Relaxed structures: Pnnm PtO2(010) on R-3m MgB9N(01-15)

4 cells of PtO2(010) on 1 of MgB9N(01-15), with [101] along [2-1-10]; the film is strained by +4.8% and −4.9% in the plane and +0.7% along its normal. The learned potential PET-MAD placed the film on the substrate, for up to three pairs of terminations. DFT then relaxed up to 6 Å on each side of the interface, with the rest of the substrate held and the rest of the film rigid, and the same atoms of each slab alone.

The interface (108 B, 12 Mg, 12 N, 80 O and 40 Pt atoms), relaxed in r2SCAN+rVV10:
252
Lattice="5.4759 0 0 -2.7379 10.3321 0 0 0 56" pbc="T T F"
B 2.738 2.757 7.196
N 0.001 1.923 7.305
B 2.737 1.238 7.816
B -0.856 5.292 7.849
B 0.859 5.289 7.841
B 1.237 2.193 7.861
B 4.237 2.191 7.855
B 1.834 3.972 8.015
B 3.644 3.973 8.021
B 0.004 6.573 8.232
Mg -0.033 9.169 8.446
Mg 2.728 6.858 8.67
B 2.743 9.163 9.031
B 1.838 1.294 9.355
B 3.637 1.291 9.354
B 1.284 3.019 9.499
B 4.192 3.017 9.498
B 2.737 4.059 9.578
B 0.864 0.037 9.929
B 4.61 0.031 9.923
B -0.001 6.276 10.026
N 0 3.339 10.223
N 2.738 5.391 10.275
B 2.738 2.456 10.367
B 1.854 8.688 10.442
B -1.851 8.69 10.452
B 0 4.695 10.896
B -1.45 5.746 10.957
B 1.45 5.745 10.957
B -0.887 7.446 11.027
B 0.89 7.446 11.025
B 2.737 9.849 11.377
Mg 0.002 10.316 11.657
Mg 0.005 1.968 11.798
B 2.738 2.497 12.056
B -0.885 4.893 12.433
B 0.885 4.893 12.433
B -1.455 6.589 12.516
B 1.455 6.589 12.516
B 0 7.645 12.565
B 1.867 3.651 13.028
B 3.609 3.651 13.028
B 2.738 9.869 13.092
N 2.738 6.937 13.253
N 0 8.998 13.26
B 0 6.065 13.421
B 1.867 1.951 13.485
B 3.609 1.951 13.485
B 2.738 8.289 13.947
B -1.283 9.346 13.997
B 1.283 9.346 13.997
B 0.885 0.71 14.08
B 4.591 0.71 14.08
B 2.738 3.106 14.457
Mg 0 3.636 14.719
Mg 2.738 5.594 14.848
B 0 6.124 15.11
B -1.853 8.52 15.488
B 1.853 8.52 15.488
B 0 0.941 15.62
B -1.283 10.217 15.57
B 1.283 10.217 15.57
B 2.738 3.165 16.146
B -0.871 7.279 16.082
B 0.871 7.279 16.082
N 2.738 0.232 16.308
N 0 2.293 16.314
B -0.871 5.579 16.539
B 0.871 5.579 16.539
B 2.738 9.693 16.475
B 2.738 1.585 17.002
B 1.283 2.641 17.051
B 4.193 2.641 17.051
B 1.853 4.337 17.134
B 3.623 4.337 17.134
B 0 6.734 17.511
Mg 2.738 7.264 17.773
Mg 0 9.221 17.903
B 2.738 9.752 18.165
B 1.853 1.816 18.542
B 3.623 1.816 18.542
B 1.283 3.512 18.625
B 4.193 3.512 18.625
B 2.738 4.569 18.674
B 0.871 0.574 19.137
B 4.604 0.574 19.137
B 0 6.792 19.201
N 0 3.86 19.362
N 2.738 5.921 19.368
B 2.738 2.989 19.529
B -1.867 9.207 19.593
B 1.867 9.207 19.593
B 0 5.212 20.056
B -1.455 6.269 20.105
B 1.455 6.269 20.105
B -0.885 7.965 20.188
B 0.885 7.965 20.188
B -0.005 0.055 20.56
Mg 2.77 0.63 20.847
Mg 0.031 2.791 21.177
B 2.71 3.003 21.255
B -0.885 5.42 21.578
B 0.893 5.431 21.602
B -1.456 7.129 21.657
B 1.452 7.123 21.671
B -0.009 8.187 21.722
B 3.622 4.174 22.133
B 1.879 4.212 22.225
B -0.016 0.111 22.253
N 2.735 7.489 22.361
N -0.013 9.532 22.419
B -0.01 6.595 22.593
B 3.609 2.493 22.677
B 1.862 2.549 22.779
B 2.729 8.81 23.07
B -1.309 9.869 23.113
B 1.276 9.866 23.134
B 4.554 1.244 23.29
B 0.86 1.279 23.299
B 2.866 3.731 23.603
Mg 3.039 6.183 23.966
B -0.011 6.698 24.279
B -1.879 8.941 24.623
B 1.85 8.974 24.617
B 4.003 0.312 24.742
B 1.405 0.359 24.676
O 3.244 4.36 24.823
B -0.08 1.418 24.876
O 1.313 6.316 25.068
B -0.815 7.774 25.258
B 0.952 7.752 25.316
N 2.679 0.517 25.391
Mg -0.294 4.415 25.465
B 2.718 10.133 25.592
O -0.099 2.489 25.824
O -0.205 10.278 26.653
Pt 1.837 5.224 26.856
Pt 0.092 8.244 27.091
Pt 3.816 3.14 27.242
Pt 0.661 0.483 27.392
O 0.482 6.436 27.88
O 4.67 1.371 28.287
O 2.541 4.134 28.315
O -1.558 9.248 28.386
O -0.227 4.025 28.492
O 3.246 6.663 28.539
O 1.987 1.542 28.604
O 1.135 9.108 28.704
Pt -0.677 5.773 29.459
Pt 3.466 0.562 29.602
Pt 1.364 3.172 29.587
Pt 2.754 8.312 29.583
O 2.899 2.258 30.616
O 0.81 4.848 30.551
O -1.185 7.404 30.56
O 2.213 9.97 30.626
O 0.143 2.231 30.817
O 3.596 4.862 30.8
O 1.512 7.372 30.806
O -0.529 10.001 30.845
Pt 4.128 3.175 31.841
Pt 2.059 5.738 31.83
Pt 0.015 8.318 31.839
Pt 0.699 0.574 31.856
O 4.669 1.498 32.869
O 2.616 4.081 32.869
O 0.562 6.664 32.869
O -1.491 9.247 32.869
O 1.932 1.498 33.103
O -0.121 4.081 33.103
O 3.301 6.664 33.103
O 1.248 9.247 33.103
Pt 3.443 0.589 34.124
Pt 1.39 3.171 34.124
Pt -0.664 5.755 34.124
Pt 2.759 8.338 34.124
O 2.904 2.266 35.144
O 0.85 4.849 35.144
O -1.203 7.432 35.144
O 2.219 10.015 35.144
O 0.165 2.264 35.379
O 3.587 4.847 35.379
O 1.534 7.43 35.379
O -0.52 10.013 35.379
Pt 0.707 0.591 36.401
Pt 4.129 3.174 36.401
Pt 2.075 5.757 36.401
Pt 0.022 8.34 36.401
O 4.669 1.498 37.423
O 2.616 4.081 37.423
O 0.562 6.664 37.423
O -1.491 9.247 37.423
O 1.932 1.498 37.657
O -0.121 4.081 37.657
O 3.301 6.664 37.657
O 1.248 9.247 37.657
Pt 3.443 0.589 38.678
Pt 1.39 3.171 38.678
Pt -0.664 5.755 38.678
Pt 2.759 8.338 38.678
O 2.904 2.266 39.698
O 0.85 4.849 39.698
O -1.203 7.432 39.698
O 2.219 10.015 39.698
O 0.165 2.264 39.933
O 3.587 4.847 39.933
O 1.534 7.43 39.933
O -0.52 10.013 39.933
Pt 0.707 0.591 40.956
Pt 4.129 3.174 40.956
Pt 2.075 5.757 40.956
Pt 0.022 8.34 40.956
O 4.669 1.498 41.977
O 2.616 4.081 41.977
O 0.562 6.664 41.977
O -1.491 9.247 41.977
O 1.932 1.498 42.211
O -0.121 4.081 42.211
O 3.301 6.664 42.211
O 1.248 9.247 42.211
Pt 3.443 0.589 43.233
Pt 1.39 3.171 43.233
Pt -0.664 5.755 43.233
Pt 2.759 8.338 43.233
O 2.901 2.258 44.261
O 0.848 4.841 44.261
O -1.206 7.424 44.261
O 2.217 10.007 44.261
O 0.149 2.248 44.465
O 3.572 4.831 44.465
O 1.518 7.414 44.465
O -0.535 9.996 44.465
Pt 0.713 0.599 45.513
Pt 4.136 3.182 45.513
Pt 2.082 5.765 45.513
Pt 0.029 8.348 45.513
O 4.724 1.553 46.629
O 2.671 4.136 46.629
O 0.617 6.719 46.629
O -1.436 9.302 46.629
O 1.958 1.535 46.7
O -0.095 4.118 46.7
O 3.327 6.701 46.7
O 1.274 9.284 46.7
Pt 3.424 0.581 47.768
Pt 1.37 3.164 47.768
Pt -0.683 5.747 47.768
Pt 2.739 8.331 47.768
O 2.742 2.146 48.818
O 0.689 4.729 48.818
O -1.365 7.312 48.818
O 2.058 9.895 48.818

The slab of R-3m MgB9N(01-15) alone (108 B, 12 Mg and 12 N atoms), relaxed in r2SCAN+rVV10:
132
Lattice="5.4759 0 0 -2.7379 10.3321 0 0 0 32" pbc="T T F"
B 2.738 2.757 6.889
N 0.001 1.923 6.998
B 2.737 1.238 7.509
B 4.237 2.191 7.547
B -0.856 5.292 7.541
B 0.859 5.289 7.534
B 1.237 2.193 7.553
B 1.834 3.972 7.707
B 3.644 3.973 7.713
B 0.004 6.573 7.925
Mg -0.033 9.169 8.138
Mg 2.728 6.858 8.362
B 2.743 9.163 8.723
B 1.838 1.294 9.047
B 3.637 1.291 9.046
B 1.284 3.019 9.192
B 4.192 3.017 9.191
B 2.737 4.059 9.271
B 0.864 0.037 9.622
B 4.61 0.031 9.616
B -0.001 6.276 9.719
N 0 3.339 9.916
N 2.738 5.391 9.967
B 2.738 2.456 10.059
B -1.851 8.69 10.145
B 1.854 8.688 10.135
B 0 4.695 10.588
B -1.45 5.746 10.649
B 1.45 5.745 10.649
B -0.887 7.446 10.719
B 0.89 7.446 10.717
B 2.737 9.849 11.07
Mg 0.002 10.316 11.35
Mg 0.005 1.968 11.491
B 2.738 2.497 11.749
B -0.885 4.893 12.126
B 0.885 4.893 12.126
B -1.455 6.589 12.209
B 1.455 6.589 12.209
B 0 7.645 12.258
B 1.867 3.651 12.721
B 3.609 3.651 12.721
B 2.738 9.869 12.785
N 2.738 6.937 12.946
N 0 8.998 12.952
B 0 6.065 13.113
B 1.867 1.951 13.177
B 3.609 1.951 13.177
B 2.738 8.289 13.64
B -1.283 9.346 13.689
B 1.283 9.346 13.689
B 0.885 0.71 13.772
B 4.591 0.71 13.772
B 2.738 3.106 14.149
Mg 0 3.636 14.411
Mg 2.738 5.594 14.541
B 0 6.124 14.803
B -1.853 8.52 15.18
B 1.853 8.52 15.18
B 0 0.941 15.312
B -1.283 10.217 15.263
B 1.283 10.217 15.263
B 2.738 3.165 15.839
B -0.871 7.279 15.775
B 0.871 7.279 15.775
N 2.738 0.232 16
N 0 2.293 16.006
B -0.871 5.579 16.232
B 0.871 5.579 16.232
B 2.738 9.693 16.168
B 2.738 1.585 16.694
B 1.283 2.641 16.744
B 4.193 2.641 16.744
B 1.853 4.337 16.826
B 3.623 4.337 16.826
B 0 6.734 17.204
Mg 2.738 7.264 17.465
Mg 0 9.221 17.595
B 2.738 9.752 17.857
B 1.853 1.816 18.234
B 3.623 1.816 18.234
B 1.283 3.512 18.317
B 4.193 3.512 18.317
B 2.738 4.569 18.367
B 0.871 0.574 18.829
B 4.604 0.574 18.829
B 0 6.792 18.893
N 0 3.86 19.054
N 2.738 5.921 19.061
B 2.738 2.989 19.222
B -1.867 9.207 19.286
B 1.867 9.207 19.286
B 0 5.212 19.749
B -1.455 6.269 19.798
B 1.455 6.269 19.798
B -0.885 7.965 19.881
B 0.885 7.965 19.881
B 0.001 0.044 20.259
Mg 2.732 0.617 20.521
Mg 0.003 2.773 20.858
B 2.727 3.02 20.933
B -0.891 5.427 21.29
B 0.895 5.432 21.297
B -1.457 7.13 21.353
B 1.458 7.131 21.356
B -0.003 8.189 21.401
B 1.858 4.19 21.894
B 3.619 4.179 21.86
B 0.001 0.082 21.961
N 2.74 7.474 22.074
N -0.006 9.533 22.097
B -0.001 6.63 22.273
B 1.849 2.521 22.4
B 3.609 2.509 22.38
B 2.74 8.816 22.757
B -1.279 9.884 22.832
B 1.273 9.869 22.818
B 4.579 1.245 22.966
B 0.885 1.255 22.985
B 2.754 3.707 23.284
Mg 2.767 5.984 23.609
B -0.014 6.419 24.041
B 1.831 8.941 24.315
B -1.823 8.963 24.327
B 3.954 0.311 24.436
B 1.508 0.39 24.473
B -0.022 1.326 24.543
B -0.891 7.621 24.457
B 0.902 7.594 24.45
N 2.747 0.764 25.099
Mg 3.509 2.613 25.108
B 2.733 10.149 25.127
